Relaxed structures from a DFT study of the etch step (*N)2SiF2 + H(g) → (*N)SiHF2 + *N• (H• breaking the Si-N back bond, from the Si side; once the site has reacted with 1 HF; the site also has a dative bond to *NH2) on β-Si3N4(0001) with 6.0 NH2 and 6.0 NH per nm²

They can include metastable forms and reference structures, such as a clean host or a free molecule. Learned potentials proposed many of the starting structures, and made any amorphous part.

A slab (F2H45N68Si45, net moment 1 μB), relaxed in r2SCAN+rVV10 with the first 60 atoms held:
160
Lattice="13.1581 0 0 -6.5791 11.3953 0 0 0 22.5" pbc="T T F"
H 10.907 0.976 6
H 6.859 1.361 6
H 1.971 1.461 6
H 4.328 4.775 6
H 0.28 5.159 6
H 8.55 5.26 6
H -2.251 8.573 6
H 6.859 8.958 6
H 1.971 9.058 6
H 4.546 1.866 6.36
H -0.657 2.727 6.36
H 9.269 3.005 6.359
H -2.033 5.664 6.36
H 5.922 6.525 6.36
H 2.689 6.803 6.359
H 4.546 9.463 6.36
H -0.657 10.323 6.36
H -3.89 10.602 6.359
N 8.772 0 7.197
Si 10.487 0.212 7.197
Si 7.731 1.379 7.197
Si 1.52 2.207 7.197
N -0.203 2.392 7.197
N 4.609 2.426 7.197
N 8.752 2.779 7.197
N 2.193 3.798 7.197
Si 3.908 4.011 7.197
Si 1.152 5.177 7.197
Si 8.099 6.006 7.197
N -1.97 6.225 7.197
N 6.376 6.191 7.197
N 2.173 6.577 7.197
N -4.386 7.597 7.197
Si -2.672 7.809 7.197
Si 7.731 8.975 7.197
Si 1.52 9.804 7.197
N -0.203 9.989 7.197
N 4.609 10.023 7.197
N -4.406 10.375 7.197
N 4.386 0 8.649
N 10.985 1.02 8.649
N 1.97 1.372 8.649
N 6.783 1.406 8.649
Si 5.059 1.591 8.649
Si -1.152 2.42 8.649
Si 9.251 3.586 8.649
N -2.193 3.799 8.649
N 4.406 4.818 8.649
N 0.203 5.205 8.649
N 8.549 5.171 8.649
Si -1.52 5.389 8.649
Si 5.427 6.218 8.649
Si 2.672 7.384 8.649
N 4.386 7.597 8.649
N -2.173 8.617 8.649
N 1.97 8.969 8.649
N 6.782 9.003 8.649
Si 5.059 9.188 8.649
Si -1.152 10.017 8.649
Si -3.908 11.183 8.649
N 8.768 0.004 10.127
Si 10.488 0.203 10.102
Si 7.737 1.395 10.103
Si 1.515 2.217 10.096
N -0.216 2.392 10.103
N 4.618 2.415 10.095
N 8.761 2.795 10.097
Si 3.918 4.002 10.113
Si 1.155 5.19 10.125
Si 8.082 6 10.102
N -1.943 6.212 10.1
N 6.357 6.18 10.093
N 2.177 6.591 10.091
N 8.774 7.586 10.129
Si -2.662 7.792 10.103
Si 7.738 8.972 10.102
Si 1.509 9.808 10.1
N -0.216 9.986 10.093
N 4.619 10.016 10.092
N -4.385 10.363 10.096
N 2.2 3.8 10.164
N 1.956 1.304 11.454
Si 2.675 7.406 11.545
Si 5.083 9.187 11.549
N 10.973 1.007 11.56
N 6.792 1.433 11.558
Si 5.069 1.588 11.553
Si -1.172 2.417 11.554
Si 9.248 3.607 11.557
N 4.396 4.804 11.575
N 0.236 5.201 11.596
N 8.533 5.176 11.555
Si -1.486 5.387 11.568
Si 5.413 6.212 11.554
N 4.392 7.605 11.631
N -2.175 8.606 11.552
N 1.961 8.981 11.551
N 6.8 9.021 11.555
Si -1.151 9.994 11.557
Si -3.873 11.172 11.558
N -2.191 3.805 11.654
N -2.167 11.389 11.662
N 4.492 2.453 12.908
N 8.752 2.725 12.939
N 6.44 6.25 12.91
N -2.051 6.261 12.919
N 2.2 6.526 12.911
N -0.151 9.991 12.939
N 4.572 10.054 12.933
N -4.423 10.346 12.947
Si 10.461 0.215 13.02
Si 7.717 1.366 13.021
H 0.354 1.529 12.971
N -0.2 2.383 12.971
Si 8.125 6.026 13.012
Si -2.689 7.842 13.023
Si 7.719 8.976 13.029
Si 1.541 9.793 13.024
Si 3.927 4.069 13.079
Si 1.137 5.205 13.112
N -4.388 7.615 13.185
N 2.178 11.394 13.178
N 2.231 3.907 13.488
H 9.477 2.742 13.65
H -2.443 5.632 13.618
H 2.913 6.556 13.636
H 6.083 6.897 13.611
H 4.185 9.416 13.628
H -0.522 10.627 13.641
H 4.343 1.831 13.693
H -3.755 10.401 13.711
H -0.817 2.414 13.774
H 1.878 1.234 14.127
N 6.714 1.323 14.428
N 4.535 4.931 14.434
N 8.662 5.188 14.427
H -0.567 6.104 14.414
N -2.228 8.714 14.439
N 6.72 8.889 14.435
N 2.103 8.968 14.431
N 10.891 1.038 14.494
H 5.524 5.113 14.501
N 0.212 5.472 14.523
H 6.143 2.127 14.649
Si 1.907 2.63 14.551
H 8.314 4.253 14.58
H 1.759 8.035 14.614
H -1.242 8.858 14.606
H 6.067 9.641 14.597
H 11.819 0.918 14.876
H -0.029 4.704 15.128
H 10.217 0.879 15.231
H 7.157 0.965 15.262
H 4.134 4.654 15.317
H 8.625 5.735 15.275
H -2.697 8.413 15.281
H 7.218 8.652 15.282
H 2.109 9.523 15.275
F 3.143 2.602 15.6
F 0.677 2.856 15.558
